Relaxed point defects in La2LuZr4S10 (Cmcm)

Each is one defect in a periodic cell, named by the atoms that it adds and removes. Nearby atoms may have rearranged, and its site needn't be the most stable one. Unless it was free, the lattice is the bulk crystal's, which may come from another functional.

One interstitial He atom (HeLa12Lu6S60Zr24, net moment 0.7 μB), relaxed in r2SCAN with the lattice free:
103
Lattice="0 -12.1353 0.019 5.646 -18.203 0.0285 0 -0.0495 31.6888" pbc="T T T"
S 1.875 -12.085 0.016
S 0.007 -6.018 0.007
Zr 5.621 -28.668 0.698
Zr 1.907 -16.533 0.679
Zr 3.764 -22.68 0.77
S 1.897 -8.796 1.544
S 5.631 -20.932 1.563
S 3.764 -14.895 1.584
He 3.764 -18.931 1.702
S 5.625 -29.683 3.223
S 3.764 -23.574 3.243
S 1.903 -17.548 3.204
La 1.872 -13.695 3.511
La 0.01 -7.628 3.501
La 3.764 -19.877 3.744
S 3.764 -15.084 5.21
S 1.846 -9.058 5.261
S 0.036 -2.99 5.251
Zr 5.626 -28.995 5.65
Zr 1.902 -16.86 5.631
Zr 3.764 -22.945 5.7
S 1.864 -12.485 6.297
S 0.018 -6.417 6.288
S 3.764 -18.537 6.368
Lu 3.764 -13.793 7.929
S 5.63 -27.836 7.971
S 3.764 -21.753 7.972
S 1.898 -15.7 7.952
Lu 1.869 -7.738 7.969
Lu 0.013 -1.67 7.96
S 3.764 -18.562 9.623
S 1.881 -12.486 9.595
S 0.001 -6.419 9.586
Zr 5.636 -28.99 10.27
Zr 3.764 -22.933 10.252
Zr 1.892 -16.855 10.251
S 3.764 -15.102 10.687
S 1.881 -9.04 10.67
S 0.001 -2.972 10.66
La 3.764 -19.809 12.394
La 1.882 -13.735 12.378
La 0 -7.668 12.369
S 5.644 -29.714 12.691
S 3.764 -23.64 12.678
S 1.884 -17.578 12.672
S 3.764 -14.984 14.291
S 1.88 -8.92 14.288
S 0.002 -2.852 14.279
Zr 1.892 -16.682 15.145
Zr 5.636 -28.817 15.164
Zr 3.764 -22.761 15.15
S 0 -6.123 15.846
S 3.764 -18.267 15.874
S 1.882 -12.191 15.856
Zr 3.764 -13.776 16.583
Zr 1.872 -7.7 16.576
Zr 0.01 -1.632 16.566
S 3.764 -21.532 17.435
S 1.884 -15.466 17.433
S 5.644 -27.601 17.452
S 1.881 -6.799 19.047
S 0.001 -0.731 19.038
S 3.764 -12.861 19.055
La 1.882 -10.643 19.339
La 0 -4.575 19.33
La 3.764 -16.714 19.351
S 3.764 -21.406 21.049
S 1.883 -15.341 21.04
S 5.645 -27.476 21.059
Zr 3.764 -13.596 21.481
Zr 1.88 -7.523 21.474
Zr 0.002 -1.455 21.464
S 3.764 -17.965 22.132
S 1.882 -11.896 22.117
S 0 -5.828 22.107
S 0.004 -2.645 23.743
Lu 5.639 -28.801 23.808
Lu 3.764 -22.738 23.779
Lu 1.889 -16.666 23.789
S 3.764 -14.762 23.774
S 1.878 -8.712 23.753
S 5.638 -24.023 25.429
S 3.764 -17.965 25.43
S 1.89 -11.887 25.41
Zr 1.87 -7.521 26.019
Zr 0.012 -1.453 26.009
Zr 3.764 -13.583 26.069
S 5.627 -27.482 26.524
S 3.764 -21.393 26.505
S 1.901 -15.347 26.505
La 5.642 -22.742 28.213
La 1.886 -10.606 28.194
La 3.764 -16.752 28.272
S 1.84 -6.793 28.433
S 0.042 -0.725 28.424
S 3.764 -12.817 28.483
S 1.866 -15.379 30.091
S 0.016 -9.311 30.081
S 3.764 -21.495 30.155
Zr 1.852 -7.633 30.912
Zr 0.03 -1.565 30.903
Zr 3.764 -13.734 30.975
S 3.764 -18.021 31.218
